Trigonal K2RuCl6 from first principles

This crystal was modelled from K2RuF6 (P-3m1; itself a constructed crystal) by replacing F by Cl.

How was it computed?
r2SCAN: meta-GGA DFT (VASP), gave the structure
PBEsol: plane-wave DFT (VASP), relaxed for itself
PBEsol+SOC: plane-wave DFT (VASP), at the r2SCAN geometry
SevenNet-l3i5: machine-learned potential, relaxed for itself

Computing times, on virtual CPUs of a shared Intel Xeon server
Method | k-points | One run
r2SCAN (VASP) | 6×6×6 | not given
PBEsol (VASP) | 6×6×6 | not given
PBEsol+SOC (VASP) | 6×6×6 | not given
rSCAN (Quantum ESPRESSO) | 6×6×6 | 9.4 min on 16 CPUs
HSE06 (VASP) | 3×3×3 | not given
HSE12s (VASP) | 3×3×3 | not given
SevenNet-l3i5 | n/a | under 1 s on 1 CPU
PBEsol+DMFT (w2dynamics) | 6×6×6 | not given
One run is the wall time to compute the 9-atom cell from scratch, at fixed geometry with those k-points, plus any analysis of its bands, orbitals and charges, which differs between methods. DMFT's k-points and times are for primitive cells, which can have fewer atoms, and one run covers its bands and all the iterations of its loop.

r2SCAN often misses the gap of magnetic compounds like this one. Optical values are for the mean permittivity over polarisations, from direct transitions, broadened by 0.1 eV or more, and lack excitons, local fields and phonons. They have a k-mesh of their own (8×8×8), which can leave them a few per cent off. In tests on transparent crystals, the index at 589 nm was typically 11% too high in PBEsol and 6% too high in r2SCAN. Where d or f shells are partly filled, semilocal DFT can put their empty levels several eV too low, or make an insulator a metal, and the spectrum is then far off. In tests on known crystals, the index and extinction at 193 nm were typically 0.1 off, and at times 0.6. The spins were started parallel, and another order may lie lower.

Where are the atoms?
{"space_group": "P-3m1 (No. 164)", "abc_angstrom": [6.8, 6.8, 5.844], "angles": [90, 90, 120], "sites": [["Cl", "6i", 0.3257, 0.1628, 0.2277], ["K", "2d", 0.3333, 0.6667, 0.2276], ["Ru", "1a", 0, 0, 0]]}

What does the calculation predict?
Formation energy (eV/atom): r2SCAN gives −1.430, PBEsol gives −1.232, SevenNet-l3i5 gives −1.222
Spin moment per atom (μB): r2SCAN gives 0.22, PBEsol gives 0.22, PBEsol+SOC gives 0.22
Volume per atom (Å³): r2SCAN gives 26.00, PBEsol gives 25.22, SevenNet-l3i5 gives 29.80
Reflectance at 589 nm (%): r2SCAN gives 12.9, PBEsol gives 10.8
Refractive index at 589 nm: r2SCAN gives 1.90, PBEsol gives 1.83
Extinction coefficient at 193 nm: r2SCAN gives 0.64, PBEsol gives 0.50

It has no band gap in r2SCAN, and the states at the Fermi level are mainly Ru d and Cl p. Local-orbital LDA in the program SIESTA disagrees on the volume per atom, giving 22.53 Å³. Dynamical mean-field theory (PBEsol+DMFT in w2dynamics; U = 4.8 eV and J = 0.62 eV on Ru d; a static U of 4 eV on Cl p) describes the paramagnet at 600 K. Such results depend on U and J, and a gap is typically 0.6 eV off. The paramagnet is an insulator, whose states are 67% Ru d just below the gap and 78% just above. It has a gap of about 0.3 eV and unscreened d moments of up to 1.7 μB.

What is known of its stability?
At 0 K, SevenNet-l3i5 finds almost no stiffness against one strain.